Relaxed structures: Fm-3m ZrN(100) on Pm-3m LuMg(100)

5 cells of ZrN(100) on 4 of LuMg(100), with [031] along [010]; the film is strained by +2.5% and +2.5% in the plane and −0.6% along its normal. The learned potential PET-MAD placed the film on the substrate, for up to three pairs of terminations. DFT then relaxed up to 6 Å on each side of the interface, with the rest of the substrate held and the rest of the film rigid, and the same atoms of each slab alone.

The interface (16 Lu, 16 Mg, 30 N and 30 Zr atoms), relaxed in r2SCAN+rVV10:
92
Lattice="7.4193 0 0 0 7.4193 0 0 0 40.32" pbc="T T F"
Mg 1.855 1.851 6.649
Mg 5.565 1.851 6.649
Mg 1.855 5.561 6.649
Mg 5.565 5.561 6.649
Lu 0.001 3.709 8.55
Lu 3.711 3.709 8.55
Lu 0.001 7.418 8.55
Lu 3.711 7.418 8.55
Mg 1.857 1.853 10.399
Mg 5.566 1.853 10.399
Mg 1.857 5.562 10.399
Mg 5.566 5.562 10.399
Lu 0 0 12.214
Lu 3.71 0 12.214
Lu 0 3.71 12.214
Lu 3.71 3.71 12.214
Mg 1.855 1.855 14.069
Mg 5.564 1.855 14.069
Mg 1.855 5.564 14.069
Mg 5.564 5.564 14.069
Lu 3.744 0.005 15.915
Lu 7.411 0.039 15.918
Lu 3.716 3.677 15.905
Lu 7.382 3.699 15.908
Mg 1.865 1.867 17.552
Mg 5.565 5.554 17.552
Mg 1.844 5.559 17.732
Mg 5.552 1.857 18.052
Lu 2.869 0.33 19.905
Lu 0.8 3.373 19.902
Lu 4.026 4.528 19.902
Lu 7.068 6.597 19.905
N 2.639 0.388 22.198
N 1.03 3.315 22.197
N 4.081 4.756 22.197
Zr 1.836 5.56 22.222
N 7.008 6.366 22.198
Zr 0.337 1.142 22.313
N 5.544 1.851 22.337
Zr 3.332 2.562 22.312
Zr 6.254 4.063 22.313
Zr 4.834 7.058 22.313
Zr 2.573 0.353 24.482
N 0.357 1.113 24.509
N 3.311 2.589 24.508
Zr 1.096 3.35 24.482
N 6.282 4.084 24.508
Zr 4.045 4.822 24.482
N 1.834 5.561 24.501
Zr 7.043 6.299 24.482
N 4.806 7.038 24.508
Zr 5.544 1.851 24.558
N 2.576 0.367 26.783
Zr 0.35 1.109 26.783
N 5.544 1.851 26.783
Zr 3.318 2.593 26.783
N 1.092 3.335 26.783
Zr 6.286 4.077 26.783
N 4.06 4.819 26.783
Zr 1.834 5.561 26.783
N 7.028 6.303 26.783
Zr 4.802 7.045 26.783
Zr 2.576 0.367 29.058
N 0.35 1.109 29.058
Zr 5.544 1.851 29.058
N 3.318 2.593 29.058
Zr 1.092 3.335 29.058
N 6.286 4.077 29.058
Zr 4.06 4.819 29.058
N 1.834 5.561 29.058
Zr 7.028 6.303 29.058
N 4.802 7.045 29.058
Zr 0.351 1.109 31.319
Zr 3.318 2.593 31.319
Zr 6.286 4.077 31.319
Zr 1.835 5.56 31.319
Zr 4.802 7.044 31.319
N 2.577 0.367 31.354
N 5.545 1.851 31.354
N 1.093 3.334 31.354
N 4.061 4.818 31.354
N 7.028 6.302 31.354
Zr 2.577 0.368 33.486
Zr 5.545 1.852 33.486
Zr 1.093 3.336 33.486
Zr 4.061 4.819 33.486
Zr 7.028 6.303 33.486
N 0.353 1.11 33.663
N 3.32 2.594 33.663
N 6.288 4.078 33.663
N 1.837 5.562 33.663
N 4.804 7.046 33.663

The strained slab of Fm-3m ZrN(100) alone (30 N and 30 Zr atoms), relaxed in r2SCAN+rVV10:
60
Lattice="7.4193 0 0 0 7.4193 0 0 0 25.6" pbc="T T F"
N 2.575 0.367 7.097
N 5.543 1.851 7.097
N 1.091 3.335 7.097
N 4.059 4.819 7.097
N 7.027 6.303 7.097
Zr 0.349 1.108 7.235
Zr 3.316 2.593 7.235
Zr 6.285 4.076 7.235
Zr 1.833 5.561 7.235
Zr 4.801 7.044 7.235
Zr 2.575 0.367 9.426
N 0.349 1.109 9.354
Zr 5.543 1.851 9.426
N 3.317 2.593 9.354
Zr 1.091 3.335 9.426
N 6.285 4.076 9.354
Zr 4.059 4.818 9.426
N 1.833 5.56 9.354
Zr 7.027 6.302 9.426
N 4.801 7.044 9.354
N 2.575 0.367 11.662
Zr 0.349 1.109 11.662
N 5.543 1.851 11.662
Zr 3.317 2.593 11.662
N 1.091 3.335 11.662
Zr 6.285 4.077 11.662
N 4.059 4.819 11.662
Zr 1.833 5.56 11.662
N 7.027 6.302 11.662
Zr 4.801 7.044 11.662
Zr 2.575 0.367 13.938
N 0.349 1.109 13.938
Zr 5.543 1.851 13.938
N 3.317 2.593 13.938
Zr 1.091 3.335 13.938
N 6.285 4.077 13.938
Zr 4.059 4.819 13.938
N 1.833 5.56 13.938
Zr 7.027 6.302 13.938
N 4.801 7.044 13.938
N 2.576 0.366 16.233
Zr 0.349 1.108 16.198
N 5.543 1.85 16.233
Zr 3.317 2.592 16.198
N 1.092 3.334 16.233
Zr 6.285 4.076 16.198
N 4.059 4.818 16.233
Zr 1.833 5.56 16.198
N 7.027 6.302 16.233
Zr 4.801 7.044 16.198
Zr 2.576 0.367 18.365
Zr 5.543 1.851 18.365
Zr 1.092 3.335 18.365
Zr 4.059 4.819 18.365
Zr 7.027 6.303 18.365
N 0.351 1.11 18.542
N 3.319 2.594 18.542
N 6.287 4.077 18.542
N 1.835 5.561 18.542
N 4.803 7.045 18.542

The interface (16 Lu, 16 Mg, 30 N and 30 Zr atoms), relaxed in r2SCAN+rVV10:
92
Lattice="7.4193 0 0 0 7.4193 0 0 0 40.32" pbc="T T F"
Lu 0.003 0.003 6.857
Lu 3.713 0.003 6.857
Lu 0.003 3.712 6.857
Lu 3.713 3.712 6.857
Mg 1.857 1.858 8.681
Mg 5.567 1.858 8.681
Mg 1.857 5.568 8.681
Mg 5.567 5.568 8.681
Lu 3.707 0.002 10.508
Lu 7.417 0.002 10.508
Lu 3.707 3.712 10.508
Lu 7.417 3.712 10.508
Mg 1.855 1.855 12.333
Mg 5.564 1.855 12.333
Mg 1.855 5.564 12.333
Mg 5.564 5.564 12.333
Lu 0 0 14.188
Lu 3.71 0 14.188
Lu 0 3.71 14.188
Lu 3.71 3.71 14.188
Mg 1.745 1.948 16.043
Mg 5.652 1.981 16.036
Mg 1.733 5.447 16.1
Mg 5.701 5.448 16.095
Lu 7.392 0.089 17.734
Lu 3.696 3.66 17.732
Lu 3.729 7.403 17.68
Lu 0.071 3.683 19.377
Mg 4.752 1.97 19.934
Mg 5.767 6.403 19.941
Mg 1.754 0.925 19.952
Mg 2.811 5.377 19.96
Zr 6.818 1.458 22.035
Zr 2.277 3.011 22.036
N 0.064 3.67 22.005
Zr 5.271 4.333 22.04
Zr 0.721 5.884 22.04
N 1.573 0.715 22.102
N 4.524 2.158 22.097
N 3.021 5.185 22.106
N 5.965 6.63 22.101
Zr 3.774 7.386 22.11
Zr 1.55 0.709 24.324
N 6.747 1.447 24.287
Zr 4.519 2.183 24.324
N 2.287 2.938 24.286
Zr 0.062 3.671 24.286
N 5.257 4.406 24.288
Zr 3.026 5.162 24.324
N 0.796 5.896 24.286
Zr 5.991 6.635 24.324
N 3.77 7.382 24.312
N 1.546 0.704 26.598
Zr 6.739 1.446 26.598
N 4.513 2.188 26.598
Zr 2.288 2.93 26.598
N 0.062 3.672 26.598
Zr 5.255 4.414 26.598
N 3.03 5.156 26.598
Zr 0.804 5.898 26.598
N 5.997 6.64 26.598
Zr 3.772 7.382 26.598
Zr 1.546 0.704 28.873
N 6.739 1.446 28.873
Zr 4.513 2.188 28.873
N 2.288 2.93 28.873
Zr 0.062 3.672 28.873
N 5.255 4.414 28.873
Zr 3.03 5.156 28.873
N 0.804 5.898 28.873
Zr 5.997 6.64 28.873
N 3.772 7.382 28.873
Zr 6.74 1.446 31.134
Zr 2.288 2.929 31.134
Zr 5.256 4.413 31.134
Zr 0.804 5.897 31.134
Zr 3.772 7.381 31.134
N 1.546 0.704 31.169
N 4.514 2.187 31.169
N 0.062 3.671 31.169
N 3.03 5.155 31.169
N 5.998 6.639 31.169
Zr 1.546 0.705 33.301
Zr 4.514 2.189 33.301
Zr 0.062 3.672 33.301
Zr 3.03 5.156 33.301
Zr 5.998 6.64 33.301
N 6.742 1.447 33.478
N 2.29 2.931 33.478
N 5.258 4.415 33.478
N 0.806 5.898 33.478
N 3.774 7.382 33.478
